Relaxed surfaces of BaCa2Te2Zn3O12 (I41/acd)

Miller indices refer to the conventional cell with roughly a = 12.8 Å, c = 12.8 Å. A slab's termination, or an adsorbate's site, needn't be the most stable one. Unless it was free, the lattice is the bulk crystal's, which may come from another functional.

A (101) slab (8 Ba, 16 Ca, 96 O, 16 Te and 24 Zn atoms), relaxed in r2SCAN with the first 84 atoms held:
160
Lattice="11.0971 0 0 3.6434 10.4819 0 0 0 33.7709" pbc="T T F"
O 6.518 0.356 12.29
O 6.495 5.053 12.306
O 1.531 4.227 12.422
O 0.654 1.148 12.49
Zn 10.192 7.247 12.836
Ca 2.864 2.037 12.888
Ba 10.228 3.328 12.855
O 8.984 5.706 12.873
Zn 6.501 8.569 12.855
O 3.436 6.055 13.073
O 13.242 9.851 13.08
O 7.612 10.165 13.076
O 4.629 9.025 13.196
O 12.044 6.874 13.35
O 5.083 1.925 13.847
O 7.828 3.409 13.851
Te 0.083 0.059 13.985
Te 5.632 0.059 13.985
Te 1.905 5.3 13.985
Te 7.454 5.3 13.985
O 7.079 7.192 14.12
O 9.824 8.676 14.123
O 2.864 3.727 14.621
O 10.279 1.576 14.775
O 7.296 0.436 14.894
O 1.665 0.75 14.891
O 11.472 4.546 14.898
Zn 8.406 2.032 15.116
Zn 4.716 3.353 15.135
O 5.923 4.895 15.098
Ba 4.679 7.273 15.116
Ca 12.043 8.564 15.082
O 2.28 6.373 15.549
O 14.253 9.453 15.48
O 8.412 5.548 15.664
O 8.39 10.245 15.68
Zn 2.894 0.052 16.246
Ca 1.043 2.656 16.246
Zn 10.264 5.293 16.246
Ca 8.413 7.897 16.246
O 10.632 7.126 16.828
O 6.203 8.69 16.812
O 8.223 2.708 16.943
O 5.026 2.891 17.012
Ba 6.585 0.737 17.377
Ca 6.591 4.687 17.41
Zn 2.858 5.978 17.377
O 12.066 9.263 17.394
Zn 13.919 9.897 17.358
O 2.639 1.442 17.601
O 10.574 3.907 17.594
O 4.73 6.502 17.598
O 2.674 4.059 17.717
O 10.531 1.287 17.871
O 7.214 6.82 18.369
O 9.517 8.925 18.372
Te 3.81 2.71 18.507
Te 9.359 2.71 18.507
Te 5.632 7.95 18.507
Te 11.181 7.95 18.507
O 12.844 6.976 18.642
O 4.05 9.081 18.645
O 8.187 4.132 19.142
O 4.947 1.36 19.296
O 8.143 1.512 19.42
O 4.982 3.977 19.413
O 6.534 9.398 19.416
Ca 1.029 0.732 19.604
Ba 12.133 4.682 19.637
O 10.295 6.638 19.62
Zn 8.406 9.923 19.637
Zn 8.443 6.004 19.656
O 2.595 2.528 20.002
O 10.495 2.711 20.071
O 5.061 7.211 20.202
O 11.729 8.775 20.186
Zn 8.453 0.126 20.768
Ca 6.578 2.763 20.768
Zn 4.727 5.367 20.768
Ca 2.851 8.004 20.768
O 2.874 5.656 21.334
O 13.949 10.353 21.349
O 8.108 6.448 21.533
O 8.984 9.528 21.465
Ba 2.664 6.006 7.848
O 12.334 8.114 7.932
O 4.204 7.925 7.978
O 8.444 1.58 8.168
O 4.568 3.906 8.289
Ca 13.846 9.678 8.508
Zn 6.815 0.784 8.654
Zn 6.25 4.647 8.67
O 10.006 6.648 8.686
O 6.458 9.271 8.735
O 6.594 6.45 8.818
O 10.111 9.472 8.774
O 2.206 3.779 9.325
O 10.726 1.422 9.391
Te 5.433 7.917 9.431
Te 11.138 7.923 9.389
O 7.816 3.886 9.49
O 5.363 1.742 9.578
Te 9.247 2.589 9.558
Te 3.793 2.854 9.679
O 10.291 4.01 10.237
O 12.391 6.588 10.165
Ca 8.439 6.128 10.308
O 4.235 6.592 10.264
O 12.344 9.217 10.328
O 4.205 9.257 10.29
Ba 8.213 9.787 10.438
O 2.818 1.45 10.524
Zn 0.985 0.606 10.619
Zn 12.132 4.762 10.584
O 9.992 7.841 11.008
O 8.535 1.868 11.128
O 6.584 7.804 11.062
O 4.356 3.556 11.304
Zn 4.741 5.515 11.743
Ca 2.749 7.91 11.656
Zn 11.953 10.419 11.764
Ca 6.475 2.703 11.99
O 1.666 0.554 21.87
Zn 2.898 2.088 21.864
Zn 10.273 3.349 21.921
Ca 10.326 7.283 21.869
Ba 6.557 8.676 21.858
O 5.945 4.703 22.094
O 11.373 5.016 22.125
O 7.322 0.865 22.151
O 4.759 1.711 22.329
O 8.431 3.772 22.347
O 12.561 7.282 22.76
O 4.148 8.689 22.879
Te 0.157 0.149 23.045
Te 5.758 0.184 23.003
Te 7.512 5.297 23.04
Te 1.974 5.391 23.042
O 2.452 3.528 23.082
O 10.783 2 23.2
Zn 12.235 8.871 23.715
O 10.298 8.979 23.691
O 6.637 6.936 23.838
Zn 4.703 7.133 23.819
O 9.138 6.097 23.912
O 7.805 9.848 23.9
O 3.628 5.668 24.014
Ca 4.735 3.411 24.224
O 13.362 10.239 24.151
O 6.956 4.328 24.536
O 1.266 0.353 24.574
O 6.061 1.134 24.569
O 12.188 5.251 24.7
Zn 3.2 0.715 24.81
Ba 8.485 2.088 24.765
Ca 8.493 7.983 24.845
Zn 10.277 4.94 24.876
Ca 1.179 2.804 25.073
O 3.32 2.338 25.563
O 10.258 3.434 25.856

A (110) slab (8 Ba, 16 Ca, 96 O, 16 Te and 24 Zn atoms), relaxed in r2SCAN with the first 88 atoms held:
160
Lattice="11.0971 0 0 -3.8103 10.4224 0 0 0 33.9895" pbc="T T F"
O 7.661 4.044 12.246
O 5.174 6.378 12.246
Te 0 0 12.447
Te 5.549 0 12.447
Te -1.905 5.211 12.447
Te 3.643 5.211 12.447
O 2.113 4.044 12.648
O -0.375 6.378 12.648
O 6.764 1.387 13.033
O 6.071 9.035 13.033
O 9.961 1.356 13.226
O 2.875 9.066 13.226
O 4.602 3.877 13.497
O 8.233 6.545 13.497
Ca 2.781 1.935 13.618
Zn 6.454 3.246 13.565
Zn 6.381 7.176 13.565
Ca -1.043 8.487 13.618
O 4.377 0.156 13.997
O -2.639 10.267 13.997
O -1.531 4.388 14.156
O 3.269 6.035 14.156
Ba 8.323 0 14.721
Zn -0.953 2.606 14.721
Ba 0.869 5.211 14.721
Zn 2.691 7.817 14.721
O 0.92 2.674 15.286
O 0.819 7.748 15.286
O 6.822 3.653 15.445
O 6.014 6.77 15.445
Ca 4.603 4.541 15.824
Ca 8.233 5.882 15.824
Zn 4.632 0.641 15.877
O 3.404 2.163 15.945
O -1.665 8.259 15.945
Zn -2.894 9.782 15.877
O 9.034 2.004 16.216
O 3.801 8.418 16.216
O 6.484 0.988 16.409
O 6.351 9.435 16.409
O 2.392 4.444 16.794
O -0.654 5.979 16.794
Te 1.822 2.606 16.995
Te 7.37 2.606 16.995
Te -0.083 7.817 16.995
Te 5.465 7.817 16.995
O 1.251 0.767 17.196
O 0.487 9.655 17.196
O 8.256 4.224 17.58
O 4.579 6.199 17.58
O 5.706 3.207 17.773
O 7.129 7.215 17.773
O 0.24 3.048 18.044
O 1.498 7.374 18.044
Zn -0.989 4.571 18.113
Zn 2.727 5.852 18.113
Ca 10.138 0.671 18.165
Ca 2.698 9.752 18.165
O 7.919 1.559 18.545
O 4.917 8.864 18.545
O 2.724 2.537 18.703
O -0.985 7.886 18.703
Ba 2.774 0 19.268
Zn 4.596 2.606 19.268
Ba 6.418 5.211 19.268
Zn -2.858 7.817 19.268
O 5.174 0.824 19.834
O -3.436 9.599 19.834
O -0.733 5.056 19.992
O 2.472 5.367 19.992
Zn 8.287 1.965 20.424
Ca 0.862 3.276 20.372
Ca 0.876 7.146 20.372
Zn 4.549 8.457 20.424
O 10.138 1.334 20.493
O 2.697 9.089 20.493
O 4.78 3.855 20.763
O 8.056 6.567 20.763
O 7.977 3.824 20.956
O 4.859 6.599 20.956
O 1.531 1.167 21.341
O 0.208 9.255 21.341
Te 0 0 21.542
Te 5.549 0 21.542
Te -1.905 5.211 21.542
Te 3.643 5.211 21.542
O 7.079 1.167 21.743
O 5.756 9.255 21.743
O 10.971 0.218 7.859
O 8.027 4.4 7.948
Te -0.367 7.821 8
Te 7.679 2.576 8.105
O 0.572 9.404 8.328
O 3.416 7.009 8.491
O 3.714 2.816 8.619
O -1.948 8.359 8.763
Ba 1.926 1.06 9.1
O 9.205 2.252 9.091
Ca 2.717 4.802 9.145
O 3.403 8.168 9.139
Zn 6.465 9.633 9.139
Ca -0.996 4.464 9.272
O 0.338 6.652 9.315
O 1.002 3.562 9.477
O 6.634 2.665 9.682
Zn 1.795 9.331 9.732
Ba 6.322 5.429 9.858
O 6.328 7.943 9.878
Zn 4.72 2.472 10.169
Zn 8.206 7.853 10.445
O 8.776 6.005 10.729
O 4.187 4.333 10.838
O 9.943 0.132 10.902
O 2.94 10.29 10.885
Ca 8.445 1.93 11.334
O 2.667 6.433 11.319
Zn 0.844 7.015 11.294
Ca 4.521 8.448 11.326
Zn 0.877 3.262 11.359
O -0.966 3.867 11.481
O 4.373 1.25 11.598
O 0.703 8.978 11.587
O -2.534 9.191 11.706
O 1.188 1.407 11.835
O -0.717 6.618 22.154
O -0.629 3.979 22.283
O 2.608 3.766 22.402
O 2.468 6.462 22.391
O -2.872 9.078 22.509
Zn -1.028 8.473 22.63
O 4.572 1.222 22.67
Zn 2.749 1.804 22.696
Ca 6.426 3.237 22.664
Ca 6.54 7.141 22.655
O 4.845 5.079 23.104
O 8.038 5.343 23.088
O 2.281 9.544 23.151
O 10.682 0.794 23.261
Zn 10.111 2.642 23.544
Zn 2.814 7.683 23.82
Ba 8.228 0.218 24.131
O 8.233 2.731 24.111
Zn 3.701 4.12 24.258
O 4.729 7.876 24.308
O -0.904 8.774 24.513
O 2.244 1.441 24.674
Ca -2.901 9.675 24.717
Ca 0.812 10.013 24.844
O 5.308 2.957 24.851
Zn 8.371 4.421 24.85
Ba 0.021 6.271 24.889
O 7.3 7.463 24.898
O -0.043 3.148 25.227
O 1.808 8.028 25.371
O 5.321 1.798 25.499
O 2.477 4.193 25.662
Te 5.774 7.787 25.885
Te 1.538 2.61 25.99
O 6.122 9.611 26.042
O 9.066 5.429 26.131

A (101) slab (8 Ba, 16 Ca, 96 O, 16 Te and 24 Zn atoms), relaxed in r2SCAN with the first 84 atoms held:
160
Lattice="11.0971 0 0 3.6434 10.4819 0 0 0 33.8862" pbc="T T F"
Zn 8.37 0.066 12.422
Ca 6.494 2.704 12.422
Zn 4.643 5.307 12.422
Ca 2.768 7.945 12.422
O 6.518 0.356 12.987
O 6.495 5.053 13.003
O 1.531 4.227 13.118
O 0.654 1.148 13.187
Zn 10.192 7.247 13.533
Ca 2.864 2.037 13.585
Ba 10.228 3.328 13.552
O 8.984 5.706 13.57
Zn 6.501 8.569 13.552
O 3.436 6.055 13.77
O 13.242 9.851 13.777
O 7.612 10.165 13.773
O 4.629 9.025 13.893
O 12.044 6.874 14.047
O 5.083 1.925 14.544
O 7.828 3.409 14.548
Te 0.083 0.059 14.682
Te 5.632 0.059 14.682
Te 1.905 5.3 14.682
Te 7.454 5.3 14.682
O 7.079 7.192 14.817
O 9.824 8.676 14.82
O 2.864 3.727 15.318
O 10.279 1.576 15.472
O 7.296 0.436 15.591
O 1.665 0.75 15.588
O 11.472 4.546 15.595
Zn 8.406 2.032 15.813
Zn 4.716 3.353 15.831
O 5.923 4.895 15.795
Ba 4.679 7.273 15.813
Ca 12.043 8.564 15.779
O 2.28 6.373 16.246
O 14.253 9.453 16.177
O 8.412 5.548 16.361
O 8.39 10.245 16.377
Zn 2.894 0.052 16.943
Ca 1.043 2.656 16.943
Zn 10.264 5.293 16.943
Ca 8.413 7.897 16.943
O 10.632 7.126 17.525
O 6.203 8.69 17.509
O 8.223 2.708 17.64
O 5.026 2.891 17.709
Ba 6.585 0.737 18.073
Ca 6.591 4.687 18.107
Zn 2.858 5.978 18.073
O 12.066 9.263 18.091
Zn 13.919 9.897 18.055
O 2.639 1.442 18.298
O 10.574 3.907 18.291
O 4.73 6.502 18.295
O 2.674 4.059 18.414
O 10.531 1.287 18.568
O 7.214 6.82 19.066
O 9.517 8.925 19.069
Te 3.81 2.71 19.204
Te 9.359 2.71 19.204
Te 5.632 7.95 19.204
Te 11.181 7.95 19.204
O 12.844 6.976 19.339
O 4.05 9.081 19.342
O 8.187 4.132 19.839
O 4.947 1.36 19.993
O 8.143 1.512 20.117
O 4.982 3.977 20.11
O 6.534 9.398 20.113
Ca 1.029 0.732 20.301
Ba 12.133 4.682 20.334
O 10.295 6.638 20.316
Zn 8.406 9.923 20.334
Zn 8.443 6.004 20.353
O 2.595 2.528 20.699
O 10.495 2.711 20.768
O 5.061 7.211 20.899
O 11.729 8.775 20.883
Zn 8.453 0.126 21.465
Ca 6.578 2.763 21.465
Zn 4.727 5.367 21.465
Ca 2.851 8.004 21.465
Ca 8.469 7.696 8.302
O 9.354 3.644 8.463
O 4.502 7.705 8.536
O 3.218 1.706 8.605
Ba 2.706 5.9 8.565
O 12.344 8.088 8.639
O 4.636 4.036 9.022
O 8.418 1.153 9.087
O 6.867 9.005 9.151
Ca 13.618 9.92 9.192
Zn 2.327 0.233 9.293
Zn 6.674 0.697 9.322
O 10.007 6.616 9.346
O 9.972 9.264 9.329
Zn 6.368 4.517 9.423
O 6.843 6.413 9.492
O 10.823 1.528 9.908
Te 9.256 2.703 10.008
Te 3.74 2.732 10.127
O 2.224 3.85 10.054
Te 5.566 7.823 10.062
Te 11.196 7.861 10.125
O 5.41 1.696 10.317
O 4.622 9.592 10.398
O 7.609 3.735 10.563
O 12.395 6.553 10.872
O 12.331 9.193 11.05
O 10.214 4.063 11.09
O 4.319 6.743 11.052
O 2.789 1.354 11.217
Zn 12.062 4.666 11.248
Ca 8.551 5.806 11.214
Zn 0.804 0.945 11.331
Ba 8.367 9.845 11.329
O 8.762 1.845 11.745
O 10 7.766 11.673
O 6.641 7.953 11.669
O 4.316 3.46 11.851
O 13.93 10.309 22.012
O 9.047 9.598 22.12
O 8.033 6.439 22.207
O 2.901 5.761 22.299
Zn 3.075 1.854 22.474
O 1.582 0.56 22.583
Zn 10.234 3.213 22.604
Ca 10.086 7.556 22.595
O 4.942 1.872 22.829
O 5.949 4.636 22.792
Ba 6.62 8.76 22.794
O 7.379 0.938 22.871
O 11.507 4.741 22.932
O 8.47 3.807 23.071
O 3.949 8.535 23.506
Te 0.065 0 23.73
Te 5.741 0.278 23.716
Te 7.512 5.36 23.748
O 2.749 3.349 23.823
Te 2.035 5.15 23.908
O 10.776 1.924 23.965
O 12.161 6.875 24.152
O 10.317 9.149 24.327
O 6.425 6.799 24.394
O 7.713 10.371 24.391
O 9.059 6.218 24.546
Zn 4.571 7.019 24.48
Ca 5.045 3.433 24.587
Zn 12.136 8.734 24.572
O 13.22 10.19 24.77
Zn 10.607 5.443 24.952
O 3.538 5.55 25.005
O 1.125 0.07 25.25
O 6.109 1.439 25.188
O 7.049 4.306 25.237
Ba 8.435 2.092 25.276
Ca 1.527 2.201 25.319
O 12.11 4.505 25.496

A (001) slab (8 Ba, 16 Ca, 96 O, 16 Te and 24 Zn atoms), relaxed in r2SCAN with the first 68 atoms held:
160
Lattice="12.8619 0 0 0 12.8619 0 0 0 29.0049" pbc="T T F"
O 1.838 0.354 12.369
O 11.024 6.077 12.369
O 4.593 6.785 12.369
O 8.269 12.508 12.369
O 12.205 1.759 12.452
O 0.657 4.672 12.452
O 7.088 8.19 12.452
O 5.774 11.103 12.452
Te 0 0 12.913
Te 6.431 0 12.913
Zn 3.215 1.634 12.913
Ca 9.646 1.56 12.913
Zn 9.646 4.797 12.913
Ca 3.215 4.871 12.913
Te 0 6.431 12.913
Te 6.431 6.431 12.913
Ca 9.646 7.991 12.913
Zn 3.215 8.065 12.913
Zn 9.646 11.228 12.913
Ca 3.215 11.302 12.913
O 7.088 1.759 13.373
O 5.774 4.672 13.373
O 12.205 8.19 13.373
O 0.657 11.103 13.373
O 4.593 0.354 13.457
O 8.269 6.077 13.457
O 1.838 6.785 13.457
O 11.024 12.508 13.457
O 2.659 2.944 14.259
O 10.203 3.487 14.259
O 3.772 9.374 14.259
O 9.09 9.918 14.259
Ba 0 3.215 14.502
Zn 6.431 3.215 14.502
Zn 0 9.646 14.502
Ba 6.431 9.646 14.502
O 0.272 0.556 14.746
O 12.59 5.875 14.746
O 6.159 6.987 14.746
O 6.703 12.306 14.746
O 9.293 1.377 15.548
O 3.569 5.054 15.548
O 10 7.808 15.548
O 2.862 11.485 15.548
O 4.974 2.558 15.632
O 7.888 3.873 15.632
O 1.457 8.989 15.632
O 11.405 10.304 15.632
Zn 1.581 0 16.092
Ca 4.776 0 16.092
Zn 8.012 0 16.092
Ca 11.207 0 16.092
Te 3.215 3.215 16.092
Te 9.646 3.215 16.092
Ca 1.655 6.431 16.092
Zn 4.85 6.431 16.092
Ca 8.086 6.431 16.092
Zn 11.281 6.431 16.092
Te 3.215 9.646 16.092
Te 9.646 9.646 16.092
O 2.862 1.377 16.636
O 11.405 2.558 16.552
O 1.457 3.873 16.552
O 10 5.054 16.636
O 3.569 7.808 16.636
O 7.888 8.989 16.552
O 4.974 10.304 16.552
O 9.293 11.485 16.636
Ba 0 3.216 7.714
O 10.245 2.739 7.977
O 2.617 3.694 7.978
Zn 6.431 3.216 8.427
O 12.753 0.742 8.497
O 0.11 5.69 8.496
O 11.014 8.894 9.024
O 1.848 10.398 9.024
O 3.713 1.48 9.203
O 7.819 2.322 9.168
O 5.043 4.109 9.169
O 9.149 4.952 9.202
O 2.846 7.821 9.394
O 10.016 11.472 9.394
Zn 11.387 0.178 9.576
Zn 1.476 6.253 9.575
Ca 1.533 0.203 9.718
Te 9.712 3.127 9.672
Te 3.15 3.305 9.673
Ca 11.328 6.229 9.716
Ca 4.634 6.489 9.938
Te 3.263 9.611 9.892
Te 9.599 9.682 9.892
Ca 8.228 12.803 9.939
O 5.064 9.009 9.961
O 7.798 10.283 9.961
Zn 4.588 0.204 10.204
O 1.456 2.59 10.175
O 11.406 3.843 10.174
Zn 8.274 6.227 10.204
O 9.957 1.319 10.41
O 2.906 5.113 10.411
O 9.104 7.871 10.465
O 3.758 11.421 10.465
Ba 0 9.648 10.963
O 6.218 0.549 11.057
O 6.643 5.882 11.057
O 0.29 7.019 11.111
O 12.574 12.274 11.11
Zn 6.431 9.647 11.208
Ba 6.431 3.215 11.349
Zn 12.86 3.214 11.256
O 3.813 2.946 11.523
O 9.049 3.486 11.521
O 2.642 9.404 11.652
O 10.22 9.888 11.651
O 0.239 12.289 17.347
O 6.109 5.817 17.431
O 6.706 0.447 17.458
O 12.629 6.901 17.458
Zn 6.446 9.703 17.724
Zn 0.021 3.126 17.776
Ba 0.003 9.648 17.828
O 10.192 9.362 17.917
O 2.598 9.9 17.888
O 9.136 2.998 17.966
Ba 6.445 3.17 17.965
O 3.711 3.457 17.984
O 8.36 6.88 18.345
O 11.046 0.438 18.62
O 4.536 12.302 18.553
O 5.742 8.203 18.69
Zn 9.405 1.377 18.839
Zn 3.571 5.046 18.932
O 1.874 6.074 18.947
O 7.138 10.95 18.983
Ca 3.304 1.316 19.08
O 0.601 1.792 19.06
O 12.35 4.495 19.054
Ca 9.547 5.052 19.057
Te 0.039 12.851 19.127
Te 12.843 6.284 19.208
Te 6.574 6.543 19.206
Ca 3.469 8.079 19.166
Ca 9.581 11.244 19.253
Te 6.33 12.73 19.343
Zn 3.326 11.056 19.43
Zn 8.949 8.262 19.507
O 5.53 1.571 19.635
O 1.822 12.457 19.642
O 7.333 4.886 19.693
O 8.223 0.323 19.76
O 4.753 6.121 19.861
O 11.092 6.576 19.925
O 12.149 11.348 19.909
O 0.354 7.959 20.077
Zn 11.437 8.504 20.601
O 3.732 9.664 20.578
O 7.335 7.513 20.65
O 9.882 9.414 20.666
O 5.937 12.136 21.039
Ba 5.994 9.693 21.391

A (112) slab (8 Ba, 16 Ca, 96 O, 16 Te and 24 Zn atoms), relaxed in r2SCAN with the first 60 atoms held:
160
Lattice="11.0971 0 0 0 18.1895 0 0 0 26.3815" pbc="T T F"
O 9.65 4.346 11.23
O 4.101 4.748 11.23
O 1.042 3.498 11.397
O 6.591 5.597 11.397
O 6.768 12.863 11.419
O 1.22 14.421 11.419
O 9.965 13.056 11.451
O 4.417 14.228 11.451
O 3.262 1.55 11.622
O 8.81 7.545 11.622
Zn 2.894 3.429 12.028
Zn 8.443 5.665 12.028
Ca 2.851 12.472 11.998
Ca 8.4 14.813 11.998
O 7.695 9.873 12.067
O 2.146 17.411 12.067
O 2.228 10.144 12.226
O 7.777 17.14 12.226
O 8.457 1.708 12.6
O 2.908 7.386 12.6
Te 3.81 0 12.669
Te 9.359 0 12.669
Zn 6.585 2.274 12.669
Zn 1.036 6.821 12.669
Te 3.81 9.095 12.669
Te 9.359 9.095 12.669
O 4.712 10.803 12.738
Zn 6.585 11.368 12.669
Zn 1.036 15.916 12.669
O 10.261 16.481 12.738
O 10.941 1.05 13.111
O 5.392 8.045 13.111
O 5.474 0.779 13.27
Ca 10.318 3.377 13.339
Ca 4.77 5.718 13.339
O 11.023 8.316 13.27
Zn 10.275 12.524 13.309
Zn 4.727 14.76 13.309
O 9.907 10.645 13.716
O 4.359 16.639 13.716
O 6.401 3.769 13.918
O 3.204 3.962 13.887
O 8.753 5.133 13.887
O 0.852 5.326 13.918
O 1.03 12.593 13.941
O 6.578 14.692 13.941
O 3.519 13.441 14.107
O 9.068 13.843 14.107
O 2.924 0.586 14.287
O 8.473 8.509 14.287
O 3.24 9.296 14.507
O 7.163 11.934 14.451
O 1.614 15.35 14.451
O 8.788 17.988 14.507
Zn 1.072 1.118 14.634
Zn 6.621 7.977 14.634
Ca 1.029 10.265 14.604
Ca 6.578 17.019 14.604
O 0.817 2.997 15.119
O 6.365 6.097 15.119
Ca 2.735 12.637 8.503
Ca 8.284 14.647 8.503
O 2.795 10.156 8.632
O 8.343 17.128 8.632
Zn 2.56 3.197 8.68
Zn 8.108 5.897 8.68
O 6.776 13.003 8.713
O 1.227 14.282 8.713
O 4.522 3.524 8.842
O 10.07 5.571 8.842
O 9.924 12.986 8.77
O 4.375 14.298 8.77
O 2.626 1.383 8.873
O 7.16 4.325 8.894
O 1.612 4.77 8.894
O 8.175 7.712 8.873
O 1.77 9.367 9.181
O 6.285 9.697 9.195
O 0.737 17.587 9.195
O 7.319 17.917 9.181
O 10.852 2.838 9.254
O 5.303 6.257 9.254
Zn 4.579 10.204 9.529
Zn 10.127 17.08 9.529
Ba 8.481 2.209 9.641
Ba 2.933 6.886 9.641
Ca 4.637 1.408 9.742
Ca 10.186 7.686 9.742
Ba 8.325 11.122 9.66
Ba 2.776 16.163 9.66
Te 0.071 4.514 10.045
Te 5.619 4.581 10.045
O 4.356 12.028 10.028
O 9.905 15.256 10.028
Te 5.587 13.598 10.062
Te 0.039 13.686 10.062
O 1.217 12.111 10.201
O 6.766 15.173 10.201
Ca 1.013 1.168 10.616
Ca 6.562 7.926 10.616
O 9.834 0.274 10.843
O 6.119 2.831 10.843
O 0.57 6.264 10.843
O 4.286 8.821 10.843
Zn 0.961 10.293 10.778
Zn 6.51 16.991 10.778
O 10.262 9.661 11.014
O 4.713 17.624 11.014
Te 7.544 4.522 15.268
Te 1.996 4.573 15.268
Te 2.008 13.644 15.269
Te 7.556 13.64 15.269
Ba 4.83 2.223 15.366
O 8.761 3.002 15.371
O 3.212 6.093 15.371
Ba 10.379 6.871 15.366
Ba 4.789 11.314 15.386
Ba 10.338 15.97 15.386
Ca 8.434 10.299 15.794
Ca 2.886 16.986 15.794
Zn 8.432 1.164 15.881
Zn 2.884 7.931 15.881
O 2.328 11.911 16.089
O 7.877 15.374 16.089
O 6.341 9.155 16.293
O 0.793 18.13 16.293
O 6.039 13.382 16.406
O 0.49 13.902 16.406
O 6.675 0.417 16.463
O 1.127 8.677 16.463
O 8.587 12.625 16.536
O 3.038 14.66 16.536
O 3.146 3.741 16.635
O 6.38 3.913 16.615
O 0.831 5.182 16.615
O 8.695 5.354 16.635
O 10.533 10.631 16.676
O 4.985 16.653 16.676
Zn 10.459 12.52 16.761
Zn 4.911 14.764 16.761
Ca 10.424 3.497 17.019
Ca 4.875 5.597 17.019
O 3.713 0.658 17.229
O 9.262 8.437 17.229
O 9.574 1.301 17.445
O 4.025 7.793 17.445
Zn 2.538 2.102 17.516
Zn 8.086 6.993 17.516
O 4.414 10.498 17.806
Zn 2.663 11.055 17.82
Zn 8.211 16.229 17.82
O 9.963 16.787 17.806
Te 0.022 9.292 17.925
Te 5.571 17.992 17.925
Te 11.044 0.278 18.01
Te 5.495 8.816 18.01
O 0.815 2.12 18.155
O 6.364 6.975 18.155
O 1.142 10.633 18.735
O 6.691 16.652 18.735
